Relaxed point defects in GeMgAl3N5 (Cmc21)

Each is one defect in a periodic cell, named by the atoms that it adds and removes. Nearby atoms may have rearranged, and its site needn't be the most stable one. Unless it was free, the lattice is the bulk crystal's, which may come from another functional.

B in place of one Ge atom (Al36BGe11Mg12N60, charge -1), loosely relaxed in r2SCAN:
120
Lattice="0 0 -10.1387 9.3709 0 -5.0694 1.5618 -13.7697 0" pbc="T T T"
N 9.365 -9.153 -13.308
N 7.804 -6.479 -13.304
N 9.368 -3.855 -13.317
N 7.798 -0.765 -13.339
N 7.801 -11.853 -13.152
Mg 9.413 -1.9 -12.821
Ge 6.242 -12.849 -12.657
Ge 9.372 -12.834 -12.652
Al 6.238 -7.34 -12.685
Al 9.367 -7.342 -12.685
Al 7.807 -4.669 -12.699
Mg 6.244 -1.926 -12.718
Al 7.801 -9.974 -12.645
N 6.249 -12.992 -10.813
N 9.367 -12.99 -10.8
N 4.674 -9.948 -10.775
N 7.801 -9.915 -10.779
N 3.117 -7.297 -10.767
N 6.23 -7.286 -10.766
N 9.365 -7.292 -10.767
N 4.652 -4.585 -10.776
N 7.794 -4.614 -10.776
N 3.122 -13.216 -10.735
N 9.359 -1.916 -10.682
N 6.202 -1.905 -10.616
N 2.942 -1.819 -10.543
Mg 1.596 -11.907 -10.195
Mg 4.646 -11.905 -10.195
Mg 7.798 -11.841 -10.18
Al 3.119 -9.104 -10.158
Al 6.233 -9.098 -10.16
Al 9.369 -9.098 -10.16
Al 1.559 -6.416 -10.152
Al 4.667 -6.405 -10.151
Al 7.8 -6.422 -10.15
Al 6.227 -3.782 -10.115
Al 9.362 -3.78 -10.126
Al 3.076 -3.729 -10.111
B 1.565 -0.877 -10.079
Ge 4.585 -0.931 -10.12
Ge 7.796 -0.942 -10.133
N 1.56 -0.754 -8.511
N 9.368 -3.828 -8.255
N 4.689 -0.766 -8.268
N 7.824 -0.79 -8.278
N 3.12 -9.152 -8.238
N 9.376 -9.158 -8.237
N 6.244 -9.149 -8.238
N 1.558 -6.48 -8.233
N 4.68 -6.474 -8.234
N 7.809 -6.474 -8.232
N 3.114 -3.853 -8.245
N 6.243 -3.85 -8.25
N 7.81 -11.853 -8.083
N 1.552 -11.848 -8.098
N 4.689 -11.848 -8.098
Ge 3.12 -12.888 -7.684
Mg 3.075 -1.899 -7.747
Ge 6.24 -12.834 -7.583
Ge 9.371 -12.848 -7.589
Al 1.559 -9.983 -7.58
Al 4.681 -9.982 -7.58
Al 7.808 -9.974 -7.576
Al 3.12 -7.342 -7.616
Al 6.244 -7.337 -7.616
Al 9.372 -7.343 -7.615
Al 1.556 -4.674 -7.626
Al 4.678 -4.667 -7.629
Al 7.813 -4.662 -7.63
Mg 6.246 -1.926 -7.648
Mg 9.407 -1.915 -7.573
N 3.12 -13.024 -5.822
N 6.244 -12.991 -5.731
N 9.362 -12.992 -5.745
N 1.56 -9.931 -5.709
N 4.681 -9.929 -5.708
N 7.806 -9.917 -5.71
N 3.122 -7.29 -5.697
N 6.249 -7.283 -5.697
N 9.372 -7.296 -5.699
N 1.559 -4.615 -5.704
N 4.689 -4.61 -5.706
N 7.832 -4.589 -5.708
N 3.128 -1.913 -5.61
N 6.288 -1.905 -5.547
N 9.542 -1.823 -5.475
Mg 1.584 -11.865 -5.112
Mg 4.657 -11.864 -5.113
Mg 7.812 -11.842 -5.11
Al 3.12 -9.095 -5.091
Al 6.242 -9.093 -5.091
Al 9.375 -9.103 -5.091
Al 1.557 -6.421 -5.082
Al 4.685 -6.417 -5.08
Al 7.818 -6.409 -5.083
Al 3.124 -3.775 -5.054
Ge 1.557 -0.944 -5.092
Ge 4.695 -0.942 -5.062
Ge 7.905 -0.931 -5.053
Al 6.259 -3.782 -5.047
Al 9.408 -3.731 -5.044
N 1.558 -0.802 -3.257
N 3.119 -9.155 -3.169
N 6.234 -9.156 -3.168
N 1.559 -6.475 -3.167
N 4.677 -6.471 -3.162
N 6.242 -3.85 -3.181
N 3.117 -3.827 -3.183
N 4.663 -0.791 -3.207
N 1.586 -11.886 -2.992
N 4.657 -11.884 -2.992
Al 1.557 -4.666 -2.564
Al 4.673 -4.661 -2.559
Al 1.566 -9.997 -2.504
Al 4.673 -9.994 -2.504
Al 3.119 -7.344 -2.545
Mg 3.081 -1.914 -2.503
Ge 3.122 -12.93 -2.438
N 1.564 -9.95 -0.636
N 1.558 -4.619 -0.647

B in place of one Ge atom (Al36BGe11Mg12N60, charge +1), loosely relaxed in r2SCAN:
120
Lattice="0 0 -10.1387 9.3709 0 -5.0694 1.5618 -13.7697 0" pbc="T T T"
N 9.384 -9.152 -13.312
N 7.807 -6.481 -13.305
N 9.363 -3.865 -13.306
N 7.752 -0.769 -13.317
N 7.837 -11.842 -13.174
Mg 9.328 -1.933 -12.767
Ge 6.286 -12.817 -12.676
Al 7.817 -9.965 -12.653
Al 6.247 -7.349 -12.695
Al 9.368 -7.343 -12.682
Al 7.796 -4.68 -12.692
Mg 6.197 -1.928 -12.708
Ge 9.381 -12.833 -12.645
N 3.467 -13.499 -10.815
N 9.404 -12.986 -10.792
N 6.341 -12.881 -10.83
N 4.679 -9.935 -10.786
N 7.825 -9.9 -10.791
N 3.12 -7.293 -10.766
N 6.255 -7.305 -10.777
N 9.376 -7.284 -10.768
N 4.683 -4.637 -10.786
N 7.783 -4.608 -10.769
N 2.691 -1.082 -10.774
N 9.314 -1.93 -10.675
N 6.132 -1.884 -10.609
Mg 1.551 -11.832 -10.169
Mg 4.746 -11.845 -10.183
Mg 7.881 -11.79 -10.16
Al 3.131 -9.099 -10.155
Al 6.258 -9.105 -10.166
Al 9.387 -9.089 -10.166
Al 7.809 -6.425 -10.15
Al 1.53 -6.479 -10.15
Al 4.709 -6.478 -10.149
Al 6.224 -3.779 -10.103
Al 9.349 -3.787 -10.111
Ge 7.772 -0.934 -10.125
Ge 4.611 -0.772 -10.119
Al 3.103 -4.147 -10.034
B 1.342 -0.974 -9.958
N 1.466 -0.79 -8.455
N 3.115 -3.84 -8.258
N 4.636 -0.759 -8.277
N 7.792 -0.799 -8.271
N 3.128 -9.152 -8.241
N 6.253 -9.159 -8.246
N 9.388 -9.168 -8.243
N 1.565 -6.476 -8.236
N 4.685 -6.474 -8.237
N 7.811 -6.477 -8.234
N 6.239 -3.847 -8.244
N 9.366 -3.828 -8.24
N 1.574 -11.862 -8.114
N 4.687 -11.86 -8.107
N 7.833 -11.862 -8.066
Ge 3.124 -12.89 -7.666
Mg 3.04 -1.899 -7.708
Mg 6.208 -1.927 -7.652
Ge 9.384 -12.866 -7.578
Ge 6.247 -12.82 -7.576
Al 1.571 -9.978 -7.576
Al 4.687 -9.976 -7.58
Al 7.819 -9.97 -7.574
Al 3.125 -7.347 -7.612
Al 6.254 -7.346 -7.614
Al 9.372 -7.35 -7.625
Al 1.531 -4.683 -7.601
Al 4.701 -4.677 -7.605
Al 7.81 -4.669 -7.626
Mg 9.373 -1.923 -7.564
N 3.143 -13.029 -5.818
N 6.27 -12.991 -5.734
N 9.434 -13.006 -5.732
N 1.571 -9.941 -5.708
N 4.69 -9.93 -5.716
N 7.814 -9.924 -5.714
N 3.124 -7.293 -5.701
N 6.248 -7.287 -5.701
N 9.357 -7.308 -5.708
N 1.557 -4.608 -5.693
N 4.679 -4.61 -5.697
N 7.824 -4.589 -5.704
N 3.113 -1.921 -5.601
N 6.258 -1.904 -5.55
N 9.488 -1.825 -5.431
Mg 1.615 -11.862 -5.1
Mg 4.685 -11.854 -5.131
Mg 7.839 -11.842 -5.123
Al 3.131 -9.097 -5.095
Al 6.251 -9.097 -5.096
Al 9.369 -9.103 -5.089
Al 1.565 -6.426 -5.079
Al 4.686 -6.429 -5.081
Al 7.809 -6.415 -5.083
Ge 1.52 -0.962 -5.13
Ge 4.674 -0.936 -5.06
Al 3.119 -3.782 -5.036
Al 6.252 -3.787 -5.041
Al 9.384 -3.753 -5.022
Ge 7.838 -0.94 -5.019
N 1.5 -0.818 -3.31
N 3.128 -9.155 -3.174
N 6.245 -9.161 -3.176
N 1.563 -6.476 -3.165
N 4.682 -6.476 -3.166
N 3.117 -3.815 -3.152
N 6.24 -3.845 -3.176
N 4.641 -0.768 -3.206
N 4.679 -11.882 -3.005
N 1.623 -11.903 -2.939
Ge 3.175 -12.949 -2.553
Al 3.124 -7.345 -2.552
Al 1.55 -4.674 -2.576
Al 4.681 -4.675 -2.577
Mg 3.044 -1.88 -2.59
Al 1.582 -9.981 -2.504
Al 4.683 -9.98 -2.515
N 1.576 -9.937 -0.639
N 1.534 -4.645 -0.649

B in place of one Ge atom (Al36BGe11Mg12N60, atomic moments summing to 0.7 μB), loosely relaxed in r2SCAN:
120
Lattice="0 0 -10.1387 9.3709 0 -5.0694 1.5618 -13.7697 0" pbc="T T T"
N 9.367 -9.155 -13.312
N 7.806 -6.478 -13.306
N 9.372 -3.86 -13.322
N 7.835 -0.76 -13.335
N 7.8 -11.853 -13.154
Mg 9.41 -1.933 -12.792
Ge 6.239 -12.842 -12.661
Al 6.24 -7.339 -12.688
Al 9.367 -7.344 -12.688
Al 7.808 -4.675 -12.7
Mg 6.257 -1.926 -12.714
Ge 9.367 -12.821 -12.65
Al 7.802 -9.968 -12.648
N 6.238 -12.987 -10.813
N 9.365 -12.988 -10.801
N 4.676 -9.939 -10.78
N 7.803 -9.912 -10.783
N 3.119 -7.291 -10.772
N 6.234 -7.281 -10.77
N 9.367 -7.289 -10.77
N 4.656 -4.583 -10.779
N 7.797 -4.608 -10.777
N 3.121 -13.216 -10.744
N 9.36 -1.912 -10.675
N 6.197 -1.901 -10.611
N 2.931 -1.816 -10.524
Mg 1.593 -11.88 -10.199
Mg 4.649 -11.879 -10.198
Mg 7.797 -11.831 -10.18
Al 3.121 -9.094 -10.163
Al 6.236 -9.091 -10.164
Al 9.371 -9.094 -10.164
Al 1.558 -6.421 -10.156
Al 4.67 -6.407 -10.155
Al 7.803 -6.421 -10.153
Al 6.229 -3.783 -10.115
Al 9.363 -3.781 -10.123
Al 3.076 -3.747 -10.12
B 1.554 -0.893 -10.109
Ge 4.588 -0.922 -10.121
Ge 7.791 -0.938 -10.127
N 1.557 -0.741 -8.544
N 3.114 -3.855 -8.251
N 9.369 -3.825 -8.252
N 4.654 -0.762 -8.264
N 7.815 -0.789 -8.272
N 3.122 -9.151 -8.243
N 9.376 -9.158 -8.242
N 6.245 -9.148 -8.242
N 1.559 -6.482 -8.237
N 4.682 -6.473 -8.237
N 7.811 -6.472 -8.234
N 6.241 -3.845 -8.249
N 7.813 -11.852 -8.085
N 1.552 -11.848 -8.106
N 4.692 -11.847 -8.104
Ge 3.122 -12.844 -7.677
Mg 3.077 -1.929 -7.719
Ge 6.247 -12.822 -7.579
Ge 9.374 -12.842 -7.592
Al 1.561 -9.973 -7.582
Al 4.683 -9.971 -7.582
Al 7.809 -9.967 -7.578
Al 3.123 -7.342 -7.619
Al 6.246 -7.335 -7.619
Al 9.373 -7.342 -7.618
Al 1.556 -4.686 -7.627
Al 4.68 -4.672 -7.632
Al 7.811 -4.664 -7.632
Mg 6.235 -1.925 -7.645
Mg 9.404 -1.916 -7.576
N 3.12 -13.032 -5.828
N 6.247 -12.989 -5.729
N 9.375 -12.987 -5.745
N 1.562 -9.93 -5.714
N 4.683 -9.928 -5.713
N 7.806 -9.915 -5.714
N 3.123 -7.289 -5.702
N 6.249 -7.279 -5.7
N 9.372 -7.293 -5.703
N 1.559 -4.611 -5.707
N 4.69 -4.604 -5.707
N 7.833 -4.584 -5.71
N 3.129 -1.912 -5.602
N 6.293 -1.9 -5.543
N 9.556 -1.818 -5.46
Mg 1.583 -11.858 -5.114
Mg 4.659 -11.857 -5.115
Mg 7.815 -11.833 -5.111
Al 3.122 -9.093 -5.095
Al 6.244 -9.089 -5.095
Al 9.373 -9.098 -5.095
Al 1.559 -6.423 -5.085
Al 4.684 -6.417 -5.083
Al 7.818 -6.41 -5.086
Al 3.123 -3.78 -5.052
Ge 1.559 -0.946 -5.081
Ge 4.698 -0.938 -5.056
Ge 7.903 -0.923 -5.055
Al 6.261 -3.782 -5.048
Al 9.41 -3.745 -5.048
N 3.121 -9.153 -3.174
N 6.236 -9.155 -3.172
N 1.56 -6.473 -3.17
N 4.679 -6.469 -3.165
N 3.119 -3.825 -3.18
N 6.248 -3.846 -3.18
N 1.559 -0.799 -3.25
N 4.676 -0.79 -3.199
N 1.586 -11.88 -2.996
N 4.655 -11.881 -2.996
Al 1.558 -4.671 -2.566
Al 4.678 -4.662 -2.562
Ge 3.121 -12.917 -2.457
Al 1.568 -9.985 -2.508
Al 4.674 -9.984 -2.508
Al 3.12 -7.341 -2.55
Mg 3.084 -1.915 -2.507
N 1.558 -4.622 -0.651
N 1.567 -9.94 -0.641
